Relaxed crystal structures

IrTe2 (P-3m1), relaxed in vdW-DF-cx:
{"group": "P-3m1", "cell": {"a": 3.941, "c": 5.35}, "sites": [["Ir", "1a", 0, 0, 0], ["Te", "2d", "1/3", "2/3", 0.2566]]}

IrTe2 (C2/m), relaxed in vdW-DF-cx:
{"group": "C2/m", "cell": {"a": 20.045, "b": 4.023, "c": 5.316, "beta": 90.76}, "sites": [["Ir", "4i", 0.3401, 0, -0.0007], ["Ir", "2c", 0, 0, 0.5], ["Te", "4i", 0.4552, 0, 0.7771], ["Te", "4i", 0.2206, 0, 0.2451], ["Te", "4i", 0.8787, 0, 0.287]]}

IrTe2 (Pnnm), relaxed in vdW-DF-cx:
{"group": "Pnnm", "cell": {"a": 5.47, "b": 6.445, "c": 4.098}, "sites": [["Ir", "2a", 0, 0, 0], ["Te", "4g", 0.2287, 0.3652, 0]]}

IrTe2 (P2/m), relaxed in vdW-DF-cx:
{"group": "P2/m", "cell": {"a": 13.448, "b": 4.024, "c": 5.303, "beta": 89.77}, "sites": [["Ir", "1a", 0, 0, 0], ["Ir", "2n", 0.2379, 0.5, 0.4951], ["Ir", "1g", 0.5, 0, 0.5], ["Te", "2n", 0.0662, 0.5, 0.7201], ["Te", "2m", 0.1801, 0, 0.2093], ["Te", "2m", 0.3256, 0, 0.7437], ["Te", "2n", 0.417, 0.5, 0.2486]]}

IrTe2 (Pnma), relaxed in vdW-DF-cx:
{"group": "Pnma", "cell": {"a": 13.491, "b": 4.015, "c": 5.296}, "sites": [["Ir", "4c", 0.1332, 0.25, 0.0101], ["Te", "4c", 0.8069, 0.25, 0.7087], ["Te", "4c", 0.9522, 0.25, 0.2449]]}

IrTe5 (P-3m1), relaxed in vdW-DF-cx:
{"group": "P-3m1", "cell": {"a": 4.064, "c": 11.554}, "sites": [["Ir", "1a", 0, 0, 0], ["Te", "2d", "1/3", "2/3", 0.1115], ["Te", "2d", "1/3", "2/3", 0.6675], ["Te", "1b", 0, 0, 0.5]]}

IrTe2 (P-1), relaxed in vdW-DF-cx:
{"group": "P-1", "cell": {"a": 4, "b": 9.968, "c": 6.634, "alpha": 121.52, "beta": 107.08, "gamma": 82.42}, "sites": [["Ir", "1a", 0, 0, 0], ["Ir", "2i", 0.3835, 0.3542, -0.013], ["Te", "2i", 0.013, 0.3116, 0.2356], ["Te", "2i", 0.3708, 0.0371, 0.7569], ["Te", "2i", 0.2573, 0.6501, 0.2872]]}

IrTe4 (P2/m), relaxed in vdW-DF-cx:
{"group": "P2/m", "cell": {"a": 5.419, "b": 3.886, "c": 6.532, "beta": 88.25}, "sites": [["Ir", "1a", 0, 0, 0], ["Te", "2n", 0.2949, 0.5, 0.8616], ["Te", "2m", 0.2013, 0, 0.3642]]}

Ir3Te8 (P2/m), relaxed in vdW-DF-cx:
{"group": "P2/m", "cell": {"a": 5.355, "b": 4.031, "c": 12.913, "beta": 92.03}, "sites": [["Ir", "1a", 0, 0, 0], ["Ir", "2n", 0.5251, 0.5, 0.2468], ["Te", "2m", 0.2265, 0, 0.1882], ["Te", "2n", 0.7275, 0.5, 0.0668], ["Te", "2m", 0.7966, 0, 0.3299], ["Te", "2n", 0.2929, 0.5, 0.4275]]}

IrTe2 (C2/m), relaxed in vdW-DF-cx:
{"group": "C2/m", "cell": {"a": 33.707, "b": 4.02, "c": 5.303, "beta": 89.81}, "sites": [["Ir", "2a", 0, 0, 0], ["Ir", "4i", 0.6034, 0, 0.0127], ["Ir", "4i", 0.1967, 0, 0.5095], ["Te", "4i", 0.5326, 0, 0.2554], ["Te", "4i", 0.07, 0, 0.7584], ["Te", "4i", 0.1273, 0, 0.2949], ["Te", "4i", 0.673, 0, 0.7913], ["Te", "4i", 0.2693, 0, 0.7445]]}

IrTe2 (P2/m), relaxed in LDA:
{"group": "P2/m", "cell": {"a": 13.334, "b": 3.994, "c": 5.243, "beta": 89.79}, "sites": [["Ir", "1a", 0, 0, 0], ["Ir", "2n", 0.2377, 0.5, 0.4952], ["Ir", "1g", 0.5, 0, 0.5], ["Te", "2n", 0.0662, 0.5, 0.7205], ["Te", "2m", 0.1804, 0, 0.2092], ["Te", "2m", 0.3256, 0, 0.7429], ["Te", "2n", 0.4168, 0.5, 0.2498]]}
